Relaxed structures from a DFT study of a free-standing (001) film of 6 cation layers cut from β (C2/m) Ga2O3; indexed on a 12.2 × 3.0 × 5.8 Å cell, 2×1 cell, with 2 × (O replaced by 2 F) on each face per 37 Å² cell

They can include metastable forms, forms that only their symmetry keeps from distorting, and reference structures, such as a clean host or a free molecule. Many lattices were held, and may come from another functional. Learned potentials proposed many of the starting structures, and made any amorphous part.

A film (8 F, 24 Ga and 32 O atoms), relaxed in r2SCAN+rVV10:
64
Lattice="6.0842 0 0 1.521 6.1232 0 0 0 31.8" pbc="T T F"
F 1.514 1.624 7.012
F 4.556 1.623 7.012
F 3.043 3.724 8.137
F 6.085 3.724 8.137
Ga 1.523 0.778 8.526
Ga 4.565 0.778 8.526
O 1.523 5.891 8.824
O 4.565 5.891 8.824
Ga 1.522 4.033 9.264
Ga 4.564 4.033 9.264
O 1.523 2.135 9.889
O 4.565 2.135 9.889
O 3.044 4.194 10.625
O 6.086 4.194 10.625
Ga 3.045 2.285 11.284
Ga 6.087 2.285 11.284
O 3.045 0.382 11.625
O 6.087 0.382 11.625
Ga 3.044 5.521 11.939
Ga 6.087 5.521 11.939
O 1.524 2.654 12.452
O 4.567 2.654 12.452
O 3.046 5.035 13.706
O 6.088 5.035 13.706
Ga 1.526 2.186 14.226
Ga 4.568 2.186 14.226
O 3.047 1.188 14.52
O 6.089 1.188 14.52
Ga 1.525 5.405 14.864
Ga 4.567 5.405 14.864
O 1.526 3.512 15.545
O 4.568 3.512 15.545
O 3.048 5.572 16.256
O 6.09 5.572 16.256
Ga 3.049 3.678 16.938
Ga 6.091 3.678 16.938
O 3.049 1.773 17.282
O 6.091 1.773 17.282
Ga 1.528 0.775 17.575
Ga 4.57 0.775 17.575
O 1.528 4.05 18.095
O 4.57 4.05 18.095
O 1.529 0.308 19.35
O 4.572 0.308 19.35
Ga 1.529 3.566 19.863
Ga 4.571 3.566 19.863
O 3.05 2.582 20.176
O 6.092 2.582 20.176
Ga 3.051 0.679 20.517
Ga 6.093 0.679 20.517
O 1.531 4.893 21.176
O 4.573 4.893 21.176
O 1.532 0.828 21.912
O 4.574 0.828 21.912
Ga 3.054 5.053 22.537
Ga 6.096 5.053 22.537
O 3.056 3.196 22.977
O 6.098 3.196 22.977
Ga 1.535 2.186 23.275
Ga 4.577 2.186 23.275
F 1.533 5.362 23.664
F 4.575 5.362 23.664
F 1.541 1.339 24.788
F 4.583 1.339 24.788
